Relaxed structures: Fm-3m NaCl(100) on P-43m Cu3VS4(100)

4 cells of NaCl(100) on 2 of Cu3VS4(100), with [01-1] along [011]; the film is strained by −3.8% and −3.8% in the plane and +1.6% along its normal. The learned potential PET-MAD placed the film on the substrate, for up to three pairs of terminations. DFT then relaxed up to 6 Å on each side of the interface, with the rest of the substrate held and the rest of the film rigid, and the same atoms of each slab alone.

The interface (28 Cl, 30 Cu, 28 Na, 40 S and 10 V atoms), relaxed in r2SCAN+rVV10:
136
Lattice="5.3421 5.3421 0 -5.3421 5.3421 0 0 0 60.48" pbc="T T F"
Cu 2.665 2.666 7.722
S 1.368 1.368 8.884
S -1.421 3.92 8.857
S 1.411 6.751 8.858
S -1.375 9.304 8.884
Cu -0.009 2.705 10.15
Cu -2.638 5.33 10.149
V 2.668 8.008 10.097
Cu 2.629 5.346 10.152
V -2.674 8.008 10.202
Cu 0.004 7.966 10.152
S 1.396 3.938 11.445
S -1.406 6.737 11.447
S 3.941 6.736 11.406
S 1.395 9.279 11.406
Cu -2.669 2.671 12.81
Cu 2.669 2.674 12.846
S 1.397 1.397 14.226
S -1.397 3.945 14.226
S 3.945 3.945 14.226
S 1.397 6.739 14.226
V -2.671 2.671 15.501
Cu 0 2.671 15.501
V 2.671 2.671 15.501
Cu -2.671 5.342 15.501
Cu 2.671 5.342 15.501
Cu 0 8.013 15.501
S -1.397 1.397 16.775
S -3.945 3.945 16.775
S 1.397 3.945 16.775
S -1.397 6.739 16.775
Cu -2.671 2.671 18.172
Cu 2.671 2.671 18.172
S 1.397 1.397 19.568
S -1.397 3.945 19.568
S 3.945 3.945 19.568
S 1.397 6.739 19.568
V -2.671 2.671 20.843
Cu 0 2.671 20.843
V 2.671 2.671 20.843
Cu -2.671 5.342 20.843
Cu 2.671 5.342 20.843
Cu 0 8.013 20.843
S -1.397 1.397 22.117
S -3.945 3.945 22.117
S 1.397 3.945 22.117
S -1.397 6.739 22.117
Cu -2.671 2.671 23.514
Cu 2.671 2.671 23.514
S 1.397 1.397 24.911
S -1.397 3.945 24.911
S 3.945 3.945 24.911
S 1.397 6.739 24.911
V -2.671 2.671 26.185
Cu 0 2.671 26.185
V 2.671 2.671 26.185
Cu -2.671 5.342 26.185
Cu 2.671 5.342 26.185
Cu 0 8.013 26.185
S -1.397 1.397 27.459
S -3.945 3.945 27.459
S 1.397 3.945 27.459
S -1.397 6.739 27.459
Cu -2.669 2.673 28.84
Cu 2.673 2.672 28.862
S -1.393 3.944 30.228
S 1.402 6.741 30.229
S -3.937 6.741 30.26
S -1.396 9.283 30.259
V -2.665 2.67 31.489
Cu 0.011 2.695 31.511
Cu -2.641 5.347 31.514
Cu 2.651 5.335 31.51
Cu -0.001 7.99 31.514
V -2.666 8.012 31.559
S -1.379 1.382 32.769
S 1.401 3.945 32.782
S -3.95 3.955 32.775
S -1.391 6.739 32.782
Cu -2.665 2.665 34.042
Na 1.351 3.998 35.609
Na -1.319 6.666 35.61
Cl -1.406 3.911 35.705
Cl 1.435 6.755 35.705
Cl -3.957 6.703 35.877
Cl -1.354 9.304 35.88
Na -1.195 1.2 35.963
Na -4.116 4.123 35.976
Na -1.325 3.984 38.618
Cl 1.327 4.02 38.593
Cl -1.292 6.638 38.592
Na -3.959 6.695 38.623
Na 1.362 6.673 38.62
Na -1.348 9.305 38.626
Cl -1.311 1.315 38.687
Cl -3.996 4 38.691
Na -1.318 1.322 41.461
Na -3.989 3.993 41.461
Cl -1.318 3.993 41.461
Na 1.353 3.993 41.461
Cl -3.989 6.664 41.461
Na -1.318 6.664 41.461
Cl 1.353 6.664 41.461
Cl -1.318 9.335 41.461
Cl -1.318 1.322 44.282
Cl -3.989 3.993 44.282
Na -1.318 3.993 44.282
Cl 1.353 3.993 44.282
Na -3.989 6.664 44.282
Cl -1.318 6.664 44.282
Na 1.353 6.664 44.282
Na -1.318 9.335 44.282
Na -1.318 1.322 47.103
Na -3.989 3.993 47.103
Cl -1.318 3.993 47.103
Na 1.353 3.993 47.103
Cl -3.989 6.664 47.103
Na -1.318 6.664 47.103
Cl 1.353 6.664 47.103
Cl -1.318 9.335 47.103
Cl -1.311 1.325 49.909
Cl -3.982 3.996 49.909
Na -1.31 3.997 49.946
Cl 1.36 3.996 49.909
Na -3.981 6.668 49.946
Cl -1.311 6.667 49.909
Na 1.361 6.668 49.946
Na -1.31 9.339 49.946
Na -1.312 1.326 52.675
Na -3.983 3.997 52.675
Na 1.359 3.997 52.675
Na -1.312 6.668 52.675
Cl -1.311 3.996 52.799
Cl -3.982 6.667 52.799
Cl 1.36 6.667 52.799
Cl -1.311 9.338 52.799

The strained slab of Fm-3m NaCl(100) alone (28 Cl and 28 Na atoms), relaxed in r2SCAN+rVV10:
56
Lattice="5.3421 5.3421 0 -5.3421 5.3421 0 0 0 30.24" pbc="T T F"
Cl -1.313 3.987 6.607
Cl -3.982 6.661 6.606
Cl 1.36 6.66 6.606
Cl -1.313 9.329 6.606
Na -1.312 1.318 6.729
Na -3.984 3.99 6.732
Na 1.357 3.991 6.731
Na -1.31 6.659 6.729
Na -1.315 3.988 9.447
Na -3.985 6.66 9.445
Na 1.357 6.66 9.446
Na -1.316 9.329 9.447
Cl -1.314 1.315 9.49
Cl -3.986 3.988 9.491
Cl 1.355 3.988 9.49
Cl -1.314 6.657 9.489
Cl -1.318 3.987 12.296
Na 1.354 3.987 12.296
Cl -3.989 6.658 12.296
Na -1.317 6.658 12.296
Cl 1.354 6.658 12.296
Na 4.025 6.658 12.296
Cl -1.317 9.329 12.296
Na 1.354 9.329 12.296
Na -1.318 3.987 15.117
Cl 1.354 3.987 15.117
Na -3.989 6.658 15.117
Cl -1.317 6.658 15.117
Na 1.354 6.658 15.117
Cl 4.025 6.658 15.117
Na -1.317 9.329 15.117
Cl 1.354 9.329 15.117
Cl -1.318 3.987 17.938
Na 1.354 3.987 17.938
Cl -3.989 6.658 17.938
Na -1.317 6.658 17.938
Cl 1.354 6.658 17.938
Na 4.025 6.658 17.938
Cl -1.317 9.329 17.938
Na 1.354 9.329 17.938
Cl -1.311 1.318 20.744
Cl -3.982 3.989 20.744
Cl 1.36 3.989 20.744
Cl -1.311 6.66 20.744
Na -1.31 3.991 20.781
Na -3.981 6.662 20.781
Na 1.361 6.662 20.781
Na -1.31 9.333 20.781
Na -1.312 1.319 23.51
Na -3.983 3.991 23.51
Na 1.359 3.99 23.51
Na -1.312 6.662 23.51
Cl -1.311 3.99 23.634
Cl -3.982 6.661 23.634
Cl 1.36 6.661 23.634
Cl -1.311 9.332 23.634
